Relaxed structures from a DFT study of the reaction C2H2* → 2 CH* on Si-terminated tetragonal MoSi2(112) precovered with 7.3 Si per nm²

They can include metastable forms and reference structures, such as a clean host or a free molecule. Learned potentials proposed many of the starting structures, and made any amorphous part.

A slab (Mo24Si69), relaxed in rev-vdW-DF2 with the first 48 atoms held:
93
Lattice="12.8556 0 0 -3.222 9.6417 0 0 0 25" pbc="T T F"
Si 3.178 3.18 6
Si 9.606 3.18 6
Si -0.039 6.394 6
Si 6.389 6.394 6
Si 3.172 9.608 6
Si 9.6 9.608 6
Si 5.609 2.397 6.673
Si 12.036 2.397 6.673
Si 2.392 5.611 6.673
Si 8.82 5.611 6.673
Si -0.825 8.825 6.673
Si 5.603 8.825 6.673
Mo 1.581 1.583 7.321
Mo 8.009 1.583 7.321
Mo 4.793 4.797 7.321
Mo 11.22 4.797 7.321
Mo 1.576 8.011 7.321
Mo 8.004 8.011 7.321
Si 3.982 0.769 7.968
Si 10.41 0.769 7.968
Si 0.765 3.983 7.968
Si 7.193 3.983 7.968
Si 3.977 7.197 7.968
Si 10.404 7.197 7.968
Si 3.196 3.199 8.641
Si 9.624 3.199 8.641
Si -0.02 6.413 8.641
Si 6.407 6.413 8.641
Si 3.191 9.627 8.641
Si 9.619 9.627 8.641
Mo 5.597 2.385 9.289
Mo 12.024 2.385 9.289
Mo 2.38 5.599 9.289
Mo 8.808 5.599 9.289
Mo -0.836 8.813 9.289
Mo 5.591 8.813 9.289
Si 1.57 1.571 9.937
Si 7.997 1.571 9.937
Si 4.781 4.785 9.937
Si 11.209 4.785 9.937
Si 1.564 7.999 9.937
Si 7.992 7.999 9.937
Si 4 0.787 10.609
Si 10.428 0.787 10.609
Si 0.784 4.001 10.609
Si 7.212 4.001 10.609
Si 3.995 7.215 10.609
Si 10.423 7.215 10.609
Mo 3.176 3.182 11.265
Mo 9.613 3.182 11.294
Mo -0.023 6.396 11.335
Mo 6.401 6.408 11.31
Mo 3.175 9.624 11.281
Mo 9.608 9.608 11.289
Si 2.402 5.608 11.904
Si 8.803 5.6 11.937
Si -0.849 8.816 11.903
Si 5.609 8.84 11.917
Si 5.599 2.374 11.953
Si 12.024 2.374 11.954
Si 1.584 1.552 12.445
Si 4.799 4.82 12.524
Si 11.231 4.812 12.514
Si 8.011 1.545 12.57
Si 1.595 8.023 12.631
Si 8.015 8.035 12.647
Mo 3.972 0.809 13.227
Mo 0.847 3.951 13.243
Mo -2.416 7.228 13.218
Mo 3.997 7.251 13.168
Mo 10.454 0.862 13.277
Mo 7.223 4.01 13.28
Si 3.255 3.245 13.753
Si 9.583 3.226 13.818
Si 3.135 9.578 13.848
Si 0.043 6.36 13.91
Si 6.393 6.397 13.867
Si 9.617 9.5 13.938
Si 2.371 5.719 14.531
Si -0.568 8.586 14.468
Si 5.696 8.569 14.514
Si 8.688 5.713 14.576
Si 1.473 1.754 14.824
Si 11.967 2.629 14.772
Si 7.404 1.942 14.964
Si 5.023 4.375 15.013
Si 11.161 4.827 15.064
Si 5.049 1.965 15.309
Si 9.304 0.747 15.816
Si 11.661 0.619 15.959
Si 4.069 6.432 15.952
Si 3.155 0.607 16.064
Si 10.101 6.745 16.068
